Relaxed structures: amorphous Si61B29Na10 oxide

A learned potential made each cell by melting and quenching, and DFT then relaxed it at 0 K.

A cell of the glass, with its volume free (B10Na4O61Si22), relaxed in r2SCAN+rVV10:
97
Lattice="10.9636 0 0 0 10.9636 0 0 0 10.9636" pbc="T T T"
Si 5.853 3.616 0.09
O 7.306 4.321 0.066
O 1.394 4.554 0.139
Si 8.304 8.061 0.341
O 3.179 6.375 0.589
B 4.38 5.761 0.652
O 4.906 8.772 0.698
Si 4.8 10.396 0.718
O 9.809 8.256 0.86
Si 1.711 10.637 0.898
O 10.663 2.66 0.98
Si 0.403 7.878 1.023
O 3.287 10.808 1.046
O 1.245 9.193 1.422
O 5.676 2.921 1.53
O 5.339 6.265 1.503
O 7.277 8.001 1.591
O 1.102 0.901 1.719
Si 5.675 7.824 1.743
B 10.917 1.627 1.846
O 5.798 10.934 1.86
O 0.697 6.82 2.203
B 4.774 2.747 2.55
O 3.741 3.657 2.718
O 10.057 1.315 2.844
B 5.926 0.688 3.047
O 4.967 1.66 3.348
O 5.361 8.264 3.279
Si 1.469 6.728 3.62
Na 7.491 9.162 3.575
O 10.091 9.69 3.636
O 2.95 7.384 3.682
O 6.974 0.344 3.802
O 8.884 7.312 3.775
O 1.701 5.141 3.852
Na 8.159 5.271 3.866
Si 2.782 3.945 4.018
Si 10.154 0.292 4.13
O 1.893 2.642 4.303
Si 4.38 7.598 4.402
Si 9.969 8.227 4.418
O 6.159 4.107 4.713
O 0.511 7.558 4.65
O 0.625 0.46 4.908
O 5.125 6.231 4.857
B 5.051 4.855 4.962
O 8.979 0.664 5.122
B 7.53 0.553 5.182
O 3.812 4.296 5.221
Si 1.611 1.594 5.477
O 8.618 3.87 5.539
O 4.266 8.611 5.643
O 6.93 1.685 5.794
Si 7.184 3.27 5.796
O 9.553 8.684 5.949
O 7.256 10.183 5.878
O 3.002 0.958 6.029
O 0.914 2.412 6.738
Si 8.189 9.177 6.705
Na 10.299 4.466 6.838
Na 0.516 8.316 6.993
O 7.367 7.819 7.09
O 6.512 3.815 7.21
Si 3.864 8.534 7.225
O 2.643 7.495 7.338
O 0.745 6.074 7.437
Si 3.549 0.607 7.523
B 6.256 7.337 7.711
O 3.31 9.974 7.722
O 5.086 0.969 7.843
B 6.936 4.897 7.882
B 1.923 6.386 7.9
O 6.135 6.008 7.98
O 5.2 8.155 8.051
O 8.835 9.753 8.076
O 0.187 0.488 8.347
Si 1.064 1.866 8.263
O 2.621 1.501 8.535
O 8.145 4.856 8.563
O 2.543 5.833 9.028
O 7.439 0.709 9.198
Si 5.862 1.076 9.257
O 0.429 2.877 9.342
Si 8.433 10.438 9.465
B 0.077 0.03 9.64
O 5.73 2.556 9.863
Si 8.374 5.142 10.137
O 5.164 -0.001 10.234
O 9.814 10.873 10.219
O 1.226 10.739 10.315
O 8.193 6.717 10.428
O 7.785 9.321 10.435
O 9.852 4.663 10.507
Si 1.99 5.95 10.523
O 0.905 7.175 10.61
Si 0.115 3.65 10.741
O 4.659 4.687 10.834

A cell of the glass, with its volume free (B11Na3O62Si22), relaxed in r2SCAN+rVV10:
98
Lattice="11.3497 0 0 0 11.3497 0 0 0 11.3497" pbc="T T T"
O 4.392 7.746 0.062
O 7.805 4.065 0.211
Si 4.846 6.212 0.195
O 6.946 1.908 0.534
O 1.738 10.956 0.494
O 2.373 3.214 0.603
B 5.677 2.405 0.798
O 8.313 6.527 0.905
O 10.304 7.712 1.297
Si 0.594 7.72 1.353
B 9.504 6.654 1.564
B 1.821 10.267 1.702
O 5.159 5.904 1.751
O 1.108 9.142 1.898
O 9.694 11.198 1.859
O 5.303 2.517 2.107
Si 2.164 3.438 2.19
Na 7.634 0.346 2.287
O 0.653 3.971 2.436
O 9.876 5.641 2.447
O 0.99 6.575 2.445
O 3.198 4.542 2.755
O 2.521 10.807 2.755
B 10.374 0.079 2.938
O 0.258 0.689 3.012
O 2.455 2.072 2.956
Si 0.056 5.37 2.974
B 6.097 3.024 3.127
Si 4.599 5.237 3.106
Si 1.791 0.708 3.494
O 7.236 2.349 3.497
O 5.731 4.2 3.675
O 4.438 6.323 4.279
O 9.838 11.072 4.294
O 9.393 2.078 4.428
O 9.486 8.334 4.351
B 8.19 2.679 4.476
O 11.285 5.293 4.595
O 2.286 7.739 4.757
Na 9.091 6.302 4.967
O 0.454 9.623 5.017
Si 10.156 9.552 5.038
O 1.968 0.696 5.096
B 9.688 0.983 5.315
Si 3.236 6.56 5.329
O 7.879 3.639 5.405
O 2.422 5.186 5.508
O 1 3.073 5.581
Si 0.92 4.648 5.747
Si 1.431 8.645 5.805
O 8.508 0.652 6.097
O 10.874 1.045 6.126
Si 1.048 1.554 6.13
O 9.762 9.799 6.627
O 0.55 7.643 6.713
O 3.756 7.015 6.795
O 2.548 9.372 6.754
Si 7.463 3.677 6.968
O 6.03 2.929 7.217
O 0.317 5.088 7.169
O 5.205 9.116 7.227
O 7.384 5.245 7.335
Si 8.793 10.904 7.266
O 9.599 6.634 7.415
Si 3.726 8.502 7.453
O 1.818 1.532 7.557
Si 11.217 6.569 7.695
O 7.426 10.234 7.775
O 8.587 2.978 7.915
B 5.738 1.908 8.106
O 4.473 1.391 8.181
Si 8.205 6.36 8.188
O 7.275 7.66 8.183
Si 6.475 9.054 8.236
O 9.263 0.423 8.591
Si 2.948 1.636 8.698
O 6.751 1.415 8.907
Si 8.37 1.73 8.934
O 3.47 8.423 9.05
O 0.308 6.717 9.207
O 2.951 3.119 9.39
O 8.553 5.821 9.677
O 2.526 0.572 9.841
O 5.891 9.217 9.752
O 11.335 8.998 9.974
B 0.46 7.8 10.107
Si 4.387 8.912 10.296
O 8.786 2.195 10.432
O 6.226 5.997 10.734
Si 3.464 3.6 10.838
O 3.77 5.183 10.913
B 2.683 11.043 10.858
O 3.798 10.248 10.967
O 4.872 2.782 11.128
Si 7.753 5.611 11.062
Na 10.618 10.675 11.157
B 7.874 2.739 11.281
O 1.177 7.335 11.267

A cell of the glass, with its volume free (B10Na4O61Si22), relaxed in r2SCAN+rVV10:
97
Lattice="11.1285 0 0 0 11.1285 0 0 0 11.1285" pbc="T T T"
Si 5.119 3.118 0.217
O 6.681 8.868 0.228
O 8.776 4.231 0.333
O 2.23 6.664 0.26
O 0.029 10.956 0.382
O 2.097 9.278 0.476
B 0.308 4.591 0.594
Si 3.052 7.992 0.586
O 9.305 1.661 0.803
Na 8.525 6.328 0.816
Si 7.527 10.094 0.919
O 11.1 5.935 1.013
O 6.378 2.583 1.156
O 11.127 3.469 1.241
Si 9.479 3.208 1.305
O 3.883 3.453 1.272
O 6.453 0.005 1.533
O 10.136 7.967 1.706
O 3.77 7.99 2.012
O 8.441 9.591 2.138
B 10.823 6.764 2.25
Si 6.282 1.425 2.308
B 9.408 8.739 2.567
Si 3.913 3.024 2.841
O 9.115 3.234 2.891
O 0.932 7.019 2.905
O 4.799 1.654 2.963
O 9.869 6.053 3.126
O 7.341 1.498 3.518
O 2.457 2.731 3.469
O 4.609 4.307 3.608
Si 3.724 8.136 3.599
O 9.464 8.493 3.93
O 7.501 6.741 4.037
O 2.967 9.487 4.023
Si 8.684 2.23 4.084
O 5.268 8.159 4.091
Si 1.536 6.327 4.223
Si 9.1 6.936 4.242
O 9.845 1.099 4.336
B 1.532 3.363 4.259
O 1.458 4.727 4.279
O 3.073 6.831 4.296
B 4.951 4.536 4.902
Si 6.184 7.113 4.878
O 1.096 11.114 4.856
O 0.697 2.637 5.058
Si 0.047 1.151 5.259
O 5.508 5.715 5.316
Si 2.461 10.378 5.27
O 8.428 3.042 5.441
O 0.838 6.951 5.547
O 3.612 0.325 5.657
O 4.76 3.537 5.825
O 9.387 6.617 5.806
O 6.59 7.805 6.32
B 5.77 2.961 6.564
Si 10.795 6.732 6.618
O 2.218 9.404 6.564
O 5.741 1.616 6.73
O 10.8 0.914 6.822
Si 4.675 0.435 6.867
B 8.201 3.222 6.863
O 5.58 10.217 6.944
O 6.803 3.684 7.078
O 4.119 8.033 7.068
Na 7.399 5.881 7.262
B 2.81 8.401 7.272
Si 5.593 8.659 7.289
O 8.993 4.382 7.395
O 11.117 5.397 7.472
O 10.706 7.982 7.647
O 8.521 2.066 7.696
B 10.333 4.296 7.678
Si 10.073 1.727 8.019
O 10.888 3.145 8.148
O 3.826 0.654 8.222
O 2.135 7.741 8.261
O 6.095 8.408 8.816
Si 0.655 8.155 8.851
O 10.141 0.965 9.428
O 0.744 9.681 9.356
Na 7.567 3.479 9.697
Si 3.921 0.547 9.831
O 0.276 7.157 10.042
Na 3.384 5.158 10.084
O 4.866 10.387 10.135
Si 5.49 8.912 10.249
O 2.404 0.38 10.367
O 5.478 4.294 10.371
O 4.612 1.814 10.491
O 1.011 4.847 10.588
O 4.28 7.921 10.637
Si 1.31 10.372 10.717
Si 9.796 0.509 10.934
B 0.936 6.298 10.929
O 8.512 10.634 10.876

A cell of the glass, with its volume free (B11Na3O62Si22), relaxed in r2SCAN+rVV10:
98
Lattice="10.9761 0 0 0 10.9761 0 0 0 10.9761" pbc="T T T"
O 7.495 1.224 0.698
Si 10.96 4.963 0.832
O 4.88 8.627 0.996
O 0.489 3.456 1.119
Si 8.341 6.259 1.108
O 9.427 5.07 1.338
O 1.229 8.652 1.275
O 9.537 0.154 1.379
O 6.867 5.76 1.485
B 8.174 0.44 1.585
O 0.857 6.046 1.667
O 3.05 3.471 1.815
O 8.808 7.58 1.961
B 4.255 2.932 2.242
O 5.375 3.705 2.223
Si 1.541 3.029 2.25
Si 1.243 7.429 2.378
O 1.622 1.432 2.608
O 7.469 10.9 2.607
O 4.272 1.625 2.715
Si 5.937 5.15 2.691
Na 4.359 9.241 2.919
O 4.864 6.213 3.21
O 2.555 7.32 3.269
Na 0.392 10.515 3.288
Si 9.431 7.84 3.439
O 0.069 7.953 3.399
Si 2.967 1.107 3.596
O 1.099 3.768 3.638
O 7.012 4.881 3.901
O 8.994 9.307 4.015
O 2.845 10.581 4.047
Si 7.692 10.294 4.072
Si 3.572 6.483 4.294
O 3.316 4.83 4.408
O 9.014 6.62 4.381
O 6.446 9.382 4.537
O 2.906 2.243 4.791
Si 2.229 3.729 4.822
O 4.403 7.861 4.935
O 7.947 0.609 5.015
Si 7.766 5.785 4.991
Si 5.846 8.227 5.542
O 6.764 6.902 5.607
Na 2.378 9.005 5.636
O 2.543 6.617 5.797
O 10.836 10.488 5.834
O 8.422 4.8 6.079
O 0.578 1.743 6.21
O 1.525 3.868 6.3
Si 7.957 0.869 6.622
B 9.832 9.819 6.572
B 0.375 0.489 6.666
O 9.955 8.492 6.728
B 1.152 2.753 6.98
O 3.93 4.689 7.046
O 5.698 8.904 7.004
O 8.534 2.341 7.054
O 8.857 10.582 7.15
O 6.45 0.727 7.169
Si 3.043 6.045 7.222
Si 7.976 3.866 7.316
O 6.37 3.854 7.371
B 9.591 7.528 7.637
O 4.059 7.112 7.873
O 0.633 0.113 7.955
Si 4.892 3.883 8.042
O 8.305 7.268 7.977
O 4.554 2.303 8.141
O 10.576 6.779 8.167
O 1.342 2.571 8.332
Si 4.727 8.515 8.252
O 3.433 9.583 8.308
O 1.935 5.801 8.366
Si 5.716 1.241 8.519
O 8.508 4.642 8.656
Si 1.238 1.128 9.098
O 6.348 6.046 9.147
Si 7.928 6.127 9.093
B 3.645 10.708 9.068
Si 0.731 6.385 9.225
O 4.945 0.083 9.304
O 6.895 1.801 9.485
O 4.702 4.48 9.543
O 2.643 0.514 9.561
O 5.459 8.479 9.654
O 8.799 0.388 9.879
B 5.219 5.716 9.875
O 1.147 7.697 10.085
O 0.165 5.264 10.239
B 7.73 1.142 10.334
O 0.261 1.139 10.389
O 8.481 6.645 10.52
O 10.759 9.567 10.576
Si 10.106 0.051 10.803
O 4.661 6.534 10.777
B 5 7.931 10.903
B 0.726 8.639 10.963

A cell of the glass, with its volume free (B10Na4O61Si22), relaxed in r2SCAN+rVV10:
97
Lattice="11.2668 0 0 0 11.2668 0 0 0 11.2668" pbc="T T T"
O 2.314 4.325 0.22
O 2.566 9.529 0.236
B 8.472 6.265 0.43
O 9.848 6.382 0.48
O 6.688 10.058 0.599
Si 3.451 3.25 0.68
O 4.903 3.936 0.718
O 7.508 3.489 1.08
O 0.27 10.556 1.133
O 8.929 10.376 1.236
O 7.691 6.598 1.476
B 7.663 9.954 1.524
Si 6.144 3.628 1.806
Si 10.256 10.568 2.14
O 2.982 2.738 2.157
Na 1.138 4.273 2.326
O 5.536 2.355 2.672
O 7.388 9.392 2.741
O 6.063 4.926 2.856
Si 7.165 6.111 2.907
O 10.099 0.701 2.965
Si 4.044 2.031 3.196
B 6.282 8.728 3.204
O 10.354 9.326 3.182
O 3.779 0.438 3.294
O 5.053 9.314 3.302
O 6.428 7.405 3.566
O 9.218 3.047 3.799
O 8.447 5.66 3.789
O 10.989 4.828 4.073
O 2.044 5.291 4.093
Si 9.456 1.498 4.212
Si 4.364 10.47 4.191
B 11.041 9.087 4.326
Si 9.437 4.537 4.404
O 3.76 2.805 4.587
B 0.894 5.346 4.702
Na 4.222 5.516 4.677
O 10.928 7.847 4.919
O 0.603 10.042 4.851
O 8.092 0.955 4.984
O 3.176 9.827 5.073
O 5.492 11.055 5.178
O 10.318 1.328 5.639
Na 7.702 7.266 5.687
B 0.63 7.319 5.782
Si 1.807 9.676 5.893
O 9.057 4.627 5.983
O 0.666 5.979 5.952
O 5.699 6.189 6.137
Si 3.538 2.558 6.16
O 1.577 8.127 6.344
B 5.284 0.37 6.391
Si 8.884 1.02 6.458
O 4.143 1.133 6.561
O 1.984 2.669 6.554
O 7.077 9.058 6.626
O 4.332 3.739 6.927
O 1.755 10.55 7.221
O 8.546 2.374 7.32
Si 9.357 3.774 7.321
O 6.13 0.212 7.425
O 10.935 3.557 7.392
O 8.701 11.033 7.422
Si 7.242 10.225 7.618
Si 5.906 6.22 7.673
Si 0.998 2.809 7.826
O 7.453 6.703 8.032
B 4.999 3.711 8.117
O 0.689 1.343 8.41
O 5.865 4.708 8.439
Si 1.641 0.058 8.618
O 8.893 4.59 8.636
O 4.888 7.13 8.605
O 3.168 0.449 9.006
O 4.88 2.657 8.99
O 1.659 3.634 9.041
Si 8.519 6.121 9.051
O 9.853 7.042 9.219
O 7.065 9.926 9.239
O 3.251 5.562 9.295
B 3.784 6.832 9.313
Si 4.253 1.374 9.76
O 0.914 10.464 9.765
Si 1.955 4.89 9.986
O 3.084 7.721 10.1
Na 7.079 3.555 10.175
O 0.691 5.846 10.21
O 5.528 0.559 10.299
O 4.717 9.361 10.439
Si 6.036 10.285 10.419
O 7.839 5.957 10.52
Si 10.815 6.929 10.539
B 3.483 8.897 10.684
O 3.405 1.962 11.003
O 0.186 8.314 11.017
Si 0.975 9.717 11.194

A cell of the glass, with its volume free (B11Na3O62Si22), relaxed in r2SCAN+rVV10:
98
Lattice="11.2339 0 0 0 11.2339 0 0 0 11.2339" pbc="T T T"
B 7.115 0.512 0.14
Si 2.851 7.041 0.449
B 6.537 6.476 0.476
O 1.355 10.314 0.454
B 11.172 2.224 0.861
O 10.114 6.026 0.94
O 1.325 6.938 0.944
Na 4.664 10.028 0.926
Si 9.788 4.451 1.045
O 11.161 3.572 1.134
O 7.314 0.018 1.391
O 0.81 1.441 1.53
Na 8.118 8.769 1.575
O 7.098 6.433 1.721
O 3.864 6.962 1.712
Si 11.192 6.889 1.795
Si 1.363 11.191 1.812
O 10.52 8.341 2.065
O 2.923 0.158 2.312
O 8.916 4.124 2.372
O 5.307 1.244 2.513
O 3.208 2.788 2.745
Si 6.579 0.277 2.822
O 0.499 10.475 2.962
Si 3.79 1.314 3.092
O 2.788 5.058 3.188
O 0.2 6.168 3.21
Si 3.774 6.325 3.209
O 5.888 10.061 3.174
Si 6.751 6.313 3.316
Si 10.545 9.421 3.343
O 9.048 10.015 3.314
B 2.918 3.781 3.648
B 8.938 4.682 3.615
O 5.26 5.758 3.575
O 6.87 7.826 3.821
O 7.654 0.712 3.892
O 7.854 5.388 4.04
O 3.29 7.517 4.167
O 10.071 4.64 4.409
B 10.98 5.696 4.409
Si 6.335 9.19 4.534
B 8.44 10.816 4.46
O 3.779 1.141 4.707
O 10.906 8.635 4.681
O 2.766 3.523 4.981
O 9.557 0.069 5.206
O 7.535 9.969 5.235
O 5.021 9.01 5.441
O 0.122 6.242 5.591
Si 3.763 7.997 5.669
Si 3.164 2.17 5.83
B 9.591 1.127 6.005
Si 10.742 7.737 6.036
O 9.181 7.483 6.341
O 8.479 1.859 6.391
O 4.316 6.642 6.367
O 2.532 8.599 6.447
O 1.863 1.572 6.507
O 10.803 1.609 6.462
B 5.549 6.074 6.54
O 6.694 6.802 6.478
B 0.72 0.836 6.602
Na 10.326 3.895 6.731
O 5.6 4.72 6.712
O 0.629 10.762 6.863
O 4.171 2.568 7.008
Si 8.19 6.474 7.169
O 8.613 4.988 7.285
O 0.279 8.359 7.262
Si 1.537 9.491 7.477
Si 5.243 3.54 7.718
O 2.904 10.566 7.713
Si 7.883 1.835 7.881
O 6.547 2.682 8.091
O 7.574 0.28 8.298
O 4.957 0.209 8.397
O 7.959 7.162 8.68
B 3.7 10.953 8.682
O 6.268 9.182 8.804
O 9.073 2.34 8.883
Si 6.302 10.783 8.946
O 5.299 6.754 9.049
O 4.642 4.171 9.112
O 1.379 9.277 9.169
Si 6.609 7.699 9.316
Si 4.729 5.531 9.962
O 3.37 10.831 10.053
Si 2.21 9.74 10.434
Si 8.997 2.425 10.482
O 3.275 5.915 10.595
O 6.333 10.961 10.585
O 7.648 1.679 10.96
O 8.95 3.962 10.989
O 6.777 7.648 10.986
O 3.116 8.522 11.075
O 10.288 1.694 11.178
O 5.795 5.443 11.217
